Relaxed structures from a DFT study of the reaction O-H* + O-SiH2(NHtBu)* → (O)2SiH2* + tBuNH2 (later ligand exchange; following O-H* + SiH2(NHtBu)2 → O-SiH2(NHtBu)* + tBuNH2; the grafted Si is bonded to one O of the surface) on amorphous SiO2 with 4.1 OH per nm²

They can include metastable forms and reference structures, such as a clean host or a free molecule. Learned potentials proposed many of the starting structures, and made any amorphous part.

A slab (H12O60Si30), relaxed in r2SCAN+rVV10 with the first 34 atoms held:
102
Lattice="12.0481 0 0 -0.1842 12.0409 0 0 0 27.5" pbc="T T F"
H 6.495 8.504 6
H 1.397 2.37 6.221
H 5.891 4.253 6.189
H 11.44 11.547 6.235
O 0.269 11.591 6.618
O 0.771 2.226 6.933
O 8.161 3.645 7.092
H 10.633 4.226 7.212
Si 6.606 3.958 7.436
Si 6.571 8.685 7.449
Si 0.771 0.764 7.654
O 7.192 10.182 7.743
H 2.94 4.14 7.884
Si 9.444 3.98 8.027
O 5.941 2.668 8.148
O 7.549 7.546 8.092
O 5.076 8.57 8.086
O 2.237 0.405 8.21
O 6.488 5.182 8.481
O 9.145 0.083 8.704
O 11.695 0.874 8.784
O 9.067 5.368 8.81
O 3.884 10.753 8.875
O 9.703 2.679 8.951
Si 7.654 6.183 8.968
Si 7.948 10.878 9
Si 3.326 0.06 9.347
Si 10.2 1.178 9.301
Si 4.285 9.267 9.312
O 8.806 9.659 9.647
O 2.968 8.441 9.835
O 6.863 11.426 10.101
O 5.329 9.28 10.562
O 2.308 11.819 10.685
Si 3.01 4.297 9.333
O 3.001 5.893 9.469
O 4.471 1.165 9.66
Si 5.365 2.516 9.67
O 4.383 3.749 9.986
O 1.805 3.597 10.165
O 7.312 6.417 10.534
Si 2.847 7.024 10.582
O 6.526 2.624 10.817
O 10.343 1.085 10.901
Si 9.209 9.469 11.209
O 1.412 6.795 11.304
O 10.702 9.978 11.478
O 11.728 3.263 11.561
O 4.137 7.031 11.579
Si 1.296 3.313 11.68
O 9.001 7.955 11.701
Si 7.114 11.482 11.704
O 9.046 3.173 11.778
Si 10.452 2.347 11.921
Si 4.961 8.405 11.913
Si 7.611 2.434 12.013
Si 7.653 7.087 11.956
Si 2.015 0.286 12.143
O 7.953 0.859 12.054
O 8.198 10.364 12.099
O 1.956 1.92 12.222
O 0.337 11.79 12.366
O 6.41 8.002 12.491
O 1.677 4.575 12.659
O 5.875 11.293 12.725
Si 1.176 6.128 12.772
O 3.966 9.26 12.85
Si 11.445 10.562 12.789
O 7.939 6.05 13.16
O 0.275 9.315 13.323
O 2.775 11.631 13.267
O 10.713 1.799 13.408
O 11.711 6.167 13.374
O 7.154 2.765 13.535
O 1.971 7.172 13.746
O 10.365 11.187 13.847
Si 3.379 10.286 13.958
Si 1.19 8.473 14.37
Si 5.971 11.255 14.375
Si 10.326 0.646 14.474
H 8.029 10.366 14.503
Si 8.272 6.49 14.698
O 9.692 7.299 14.672
Si 11.178 6.689 14.84
O 6.26 0.712 14.933
O 8.782 0.941 14.856
Si 7.414 1.833 14.866
O 2.296 9.515 14.891
O 7.144 10.235 14.864
O 4.586 10.675 14.939
H 7.024 8.302 15.204
O 7.12 7.355 15.396
O 0.139 7.826 15.425
O 8.5 5.135 15.573
O 11.303 0.675 15.758
H 10.09 3.161 15.884
O 11.107 5.45 15.878
H 7.251 3.707 16.018
O 7.334 2.759 16.18
H 11.28 1.444 16.33
Si 9.831 4.538 16.338
H 9.645 4.608 17.797

A slab (H12O60Si30), relaxed in r2SCAN+rVV10 with the first 34 atoms held:
102
Lattice="12.0481 0 0 -0.1842 12.0409 0 0 0 27.5" pbc="T T F"
H 6.495 8.504 6
H 1.397 2.37 6.221
H 5.891 4.253 6.189
H 11.44 11.547 6.236
O 0.269 11.59 6.618
O 0.771 2.226 6.933
O 8.161 3.645 7.092
H 10.634 4.226 7.212
Si 6.606 3.958 7.436
Si 6.571 8.685 7.449
Si 0.771 0.764 7.654
O 7.192 10.182 7.744
H 2.94 4.14 7.884
Si 9.444 3.98 8.027
O 5.941 2.668 8.148
O 7.549 7.546 8.092
O 5.076 8.57 8.086
O 2.237 0.405 8.21
O 6.488 5.182 8.481
O 9.145 0.083 8.704
O 11.695 0.874 8.784
O 9.067 5.368 8.81
O 3.884 10.753 8.875
O 9.703 2.679 8.951
Si 7.654 6.183 8.968
Si 7.948 10.878 9
Si 3.326 0.06 9.346
Si 10.2 1.178 9.301
Si 4.285 9.267 9.312
O 8.806 9.659 9.647
O 2.968 8.441 9.835
O 6.863 11.426 10.101
O 5.329 9.28 10.562
O 2.308 11.819 10.685
Si 3.012 4.297 9.333
O 3.007 5.893 9.466
O 4.472 1.164 9.66
Si 5.365 2.515 9.67
O 4.383 3.748 9.987
O 1.805 3.6 10.163
O 7.314 6.417 10.534
Si 2.849 7.022 10.579
O 6.527 2.62 10.813
O 10.345 1.089 10.902
Si 9.207 9.469 11.21
O 1.411 6.791 11.296
O 10.697 9.984 11.482
O 11.729 3.268 11.559
O 4.137 7.03 11.579
Si 1.297 3.315 11.678
O 9.001 7.955 11.703
Si 7.113 11.482 11.704
O 9.044 3.175 11.774
Si 10.452 2.353 11.92
Si 4.961 8.404 11.913
Si 7.611 2.433 12.01
Si 7.653 7.085 11.957
Si 2.015 0.287 12.142
O 7.956 0.858 12.055
O 8.194 10.361 12.099
O 1.956 1.921 12.219
O 0.335 11.793 12.368
O 6.409 7.998 12.492
O 1.68 4.576 12.657
O 5.874 11.296 12.725
Si 1.178 6.129 12.766
O 3.966 9.26 12.848
Si 11.438 10.57 12.793
O 7.941 6.046 13.159
O 0.262 9.322 13.334
O 2.774 11.631 13.265
O 10.712 1.814 13.41
O 11.712 6.165 13.367
O 7.146 2.766 13.528
O 1.969 7.178 13.737
O 10.356 11.203 13.847
Si 3.378 10.286 13.956
Si 1.186 8.475 14.368
Si 5.971 11.253 14.376
Si 10.32 0.661 14.476
H 8.031 10.37 14.511
Si 8.277 6.479 14.698
O 9.696 7.288 14.677
Si 11.184 6.68 14.835
O 6.258 0.71 14.934
O 8.779 0.966 14.863
Si 7.4 1.843 14.866
O 2.293 9.516 14.888
O 7.143 10.234 14.864
O 4.585 10.674 14.938
H 7.024 8.285 15.208
O 7.126 7.34 15.402
O 0.143 7.816 15.424
O 8.511 5.122 15.572
O 11.297 0.686 15.761
O 11.12 5.434 15.866
H 7.278 3.723 16.004
H 10.066 3.165 16.077
O 7.286 2.773 16.172
H 11.27 1.45 16.34
Si 9.831 4.583 16.398
H 9.633 4.79 17.843

A slab (H12O60Si30), relaxed in r2SCAN+rVV10 with the first 34 atoms held:
102
Lattice="12.0481 0 0 -0.1842 12.0409 0 0 0 27.5" pbc="T T F"
H 6.495 8.504 6
H 1.397 2.37 6.221
H 5.891 4.253 6.189
H 11.44 11.547 6.235
O 0.269 11.591 6.618
O 0.771 2.226 6.933
O 8.161 3.645 7.092
H 10.633 4.226 7.212
Si 6.606 3.958 7.436
Si 6.571 8.685 7.449
Si 0.771 0.764 7.654
O 7.192 10.182 7.743
H 2.94 4.14 7.884
Si 9.444 3.98 8.027
O 5.941 2.668 8.148
O 7.549 7.546 8.092
O 5.076 8.57 8.086
O 2.237 0.405 8.21
O 6.488 5.182 8.481
O 9.145 0.083 8.704
O 11.695 0.874 8.784
O 9.067 5.368 8.81
O 3.884 10.753 8.875
O 9.703 2.679 8.951
Si 7.654 6.183 8.968
Si 7.948 10.878 9
Si 3.326 0.06 9.347
Si 10.2 1.178 9.301
Si 4.285 9.267 9.312
O 8.806 9.659 9.647
O 2.968 8.441 9.835
O 6.863 11.426 10.101
O 5.329 9.28 10.562
O 2.308 11.819 10.685
Si 3.042 4.286 9.313
O 3.057 5.883 9.418
O 4.463 1.165 9.653
Si 5.359 2.508 9.657
O 4.406 3.755 9.989
O 1.844 3.527 10.095
O 7.325 6.399 10.54
Si 2.846 7.003 10.529
O 6.517 2.585 10.787
O 10.351 1.114 10.897
O 1.364 6.723 11.139
Si 9.127 9.513 11.262
O 11.742 3.319 11.425
O 9.006 3.241 11.612
Si 1.31 3.277 11.603
O 4.102 7.023 11.569
O 8.996 7.972 11.683
Si 7.046 11.528 11.715
Si 10.429 2.464 11.794
O 10.525 10.116 11.761
Si 4.959 8.377 11.908
Si 7.622 2.453 11.954
Si 7.677 7.07 11.96
Si 1.972 0.235 12.142
O 7.973 0.875 12.055
O 8.017 10.318 12.117
O 1.892 1.874 12.206
O 0.31 11.724 12.399
O 1.759 4.545 12.542
O 6.391 7.925 12.5
Si 1.145 6.061 12.605
O 5.775 11.461 12.724
O 4.021 9.23 12.9
Si 11.335 10.674 13.049
O 11.691 5.937 13.213
O 8.045 6.058 13.164
O 10.613 2.041 13.314
O 2.695 11.537 13.268
O 7.175 2.865 13.452
O 1.849 7.2 13.536
O -0.024 9.348 13.697
Si 3.315 10.209 13.981
O 10.505 11.556 14.174
Si 1.035 8.326 14.406
Si 5.843 11.453 14.379
Si 10.333 1.079 14.559
Si 8.373 6.549 14.685
Si 11.417 5.966 14.835
H 7.671 8.772 14.757
O 6.186 0.918 14.928
O 8.753 1.147 14.926
Si 7.365 2.032 14.852
O 8.403 8.145 14.869
O 2.232 9.352 14.862
O 7.071 10.518 14.906
O 4.491 10.772 14.938
H 7.937 10.942 14.94
O 9.843 6.047 15.117
O 0.153 7.327 15.384
O 11.914 4.547 15.461
O 7.262 5.798 15.632
O 11.239 1.779 15.712
H 7.226 4.008 15.884
O 7.299 3.056 16.078
Si 11.551 3.243 16.419
H 7.12 6.19 16.497
H 0.698 3.012 17.245
H 10.349 3.609 17.196
